Relaxed surfaces of RbB2AsO6 (I-42d)

Miller indices refer to the conventional cell with roughly a = 12.5 Å, c = 12.5 Å. A slab's termination, or an adsorbate's site, needn't be the most stable one. Unless it was free, the lattice is the bulk crystal's, which may come from another functional.

A (001) slab (16 As, 32 B, 96 O and 16 Rb atoms), relaxed in r2SCAN:
160
Lattice="12.3971 0 0 0 12.3971 0 0 0 28.1788" pbc="T T F"
O 10.985 1.592 7.917
O 1.412 10.805 7.917
O 4.894 4.983 8.347
O 7.503 7.414 8.347
Rb 1.369 1.51 8.754
Rb 11.028 10.887 8.754
O 4.611 0.142 9.211
O 4.106 2.382 9.158
O 0.186 4.656 9.186
O 12.211 7.741 9.186
O 8.291 10.015 9.158
O 7.786 12.255 9.211
B 5.089 1.396 9.328
As 10.283 1.998 9.325
Rb 7.636 4.721 9.268
Rb 4.761 7.676 9.268
As 2.114 10.399 9.325
B 7.308 11.001 9.328
O 8.582 2.094 9.393
O 3.816 10.303 9.393
O 2.403 4.139 9.454
As 4.102 4.098 9.452
B 11.288 4.786 9.516
B 1.109 7.612 9.516
As 8.296 8.299 9.452
O 9.994 8.258 9.454
O 6.331 1.803 9.632
O 6.066 10.594 9.632
O 10.589 5.938 9.674
O 1.808 6.459 9.674
B 7.585 1.119 9.849
O 10.493 3.658 9.805
O 1.904 8.739 9.805
B 4.812 11.278 9.849
B 1.374 5.091 9.865
B 11.023 7.306 9.865
O 10.761 0.858 10.497
O 1.636 11.539 10.497
O 4.735 4.277 11.021
O 7.662 8.12 11.021
O 7.704 0.87 11.367
O 1.102 4.946 11.361
O 11.295 7.451 11.361
O 4.693 11.527 11.367
B 11.017 1.046 11.973
O 7.674 5.821 11.969
O 4.724 6.576 11.969
B 1.38 11.351 11.973
O 12.266 1.681 12.131
O 0.131 10.716 12.131
O 7.63 3.476 12.16
B 4.732 5.181 12.247
B 7.665 7.216 12.247
O 4.768 8.922 12.16
O 2.111 2.49 12.399
O 10.286 9.907 12.399
Rb 4.777 1.728 12.544
As 8.3 1.974 12.508
O 9.977 2.146 12.452
O 2.42 10.251 12.452
As 4.097 10.423 12.508
Rb 7.62 10.67 12.544
As 1.898 4.154 12.628
As 10.499 8.243 12.628
O 1.696 0.147 12.671
O 10.701 12.251 12.671
B 1.056 1.399 12.818
B 7.172 4.796 12.836
Rb 10.605 4.875 12.771
Rb 1.793 7.523 12.771
B 5.225 7.601 12.836
B 11.341 10.999 12.818
O 3.407 4.811 13.016
O 8.99 7.587 13.016
O 5.783 4.717 13.092
O 6.614 7.68 13.092
O 0.813 4.546 13.857
O 11.584 7.851 13.857
O 7.932 1.282 13.999
O 4.465 11.115 13.999
O 7.932 4.917 14.18
O 4.465 7.481 14.18
O 0.813 1.652 14.322
O 11.584 10.745 14.322
O 5.783 1.482 15.087
O 6.614 10.915 15.087
O 3.407 1.388 15.163
O 8.99 11.009 15.163
B 7.172 1.402 15.343
B 5.225 10.995 15.343
Rb 10.605 1.324 15.407
B 1.056 4.8 15.361
B 11.341 7.597 15.361
Rb 1.793 11.073 15.407
O 1.696 6.052 15.508
O 10.701 6.345 15.508
As 1.898 2.044 15.551
Rb 4.777 4.471 15.635
Rb 7.62 7.926 15.635
As 10.499 10.353 15.551
O 9.977 4.053 15.727
As 8.3 4.225 15.671
As 4.097 8.173 15.671
O 2.42 8.344 15.727
O 2.111 3.708 15.78
O 10.286 8.689 15.78
B 4.732 1.017 15.931
B 7.665 11.38 15.931
O 7.63 2.723 16.019
O 12.266 4.518 16.048
O 0.131 7.88 16.048
O 4.768 9.674 16.019
O 7.674 0.377 16.21
B 11.017 5.153 16.206
B 1.38 7.244 16.206
O 4.724 12.02 16.21
O 1.102 1.252 16.818
O 7.704 5.328 16.812
O 4.693 7.069 16.812
O 11.295 11.145 16.818
O 4.735 1.922 17.158
O 7.662 10.476 17.158
O 10.761 5.34 17.682
O 1.636 7.057 17.682
B 1.374 1.107 18.314
B 7.585 5.079 18.33
B 4.812 7.318 18.33
B 11.023 11.29 18.314
O 10.493 2.54 18.374
O 1.904 9.857 18.374
O 10.589 0.261 18.505
O 6.331 4.396 18.547
O 6.066 8.001 18.547
O 1.808 12.136 18.505
B 11.288 1.413 18.663
O 2.403 2.059 18.725
As 4.102 2.101 18.727
As 8.296 10.296 18.727
O 9.994 10.338 18.725
B 1.109 10.984 18.663
O 8.582 4.105 18.786
O 3.816 8.292 18.786
Rb 7.636 1.477 18.911
As 10.283 4.2 18.854
B 5.089 4.802 18.851
B 7.308 7.595 18.851
As 2.114 8.197 18.854
Rb 4.761 10.92 18.911
O 0.186 1.542 18.993
O 4.106 3.816 19.021
O 4.611 6.057 18.968
O 7.786 6.34 18.968
O 8.291 8.581 19.021
O 12.211 10.855 18.993
Rb 1.369 4.689 19.425
Rb 11.028 7.708 19.425
O 4.894 1.215 19.832
O 7.503 11.182 19.832
O 10.985 4.606 20.262
O 1.412 7.791 20.262
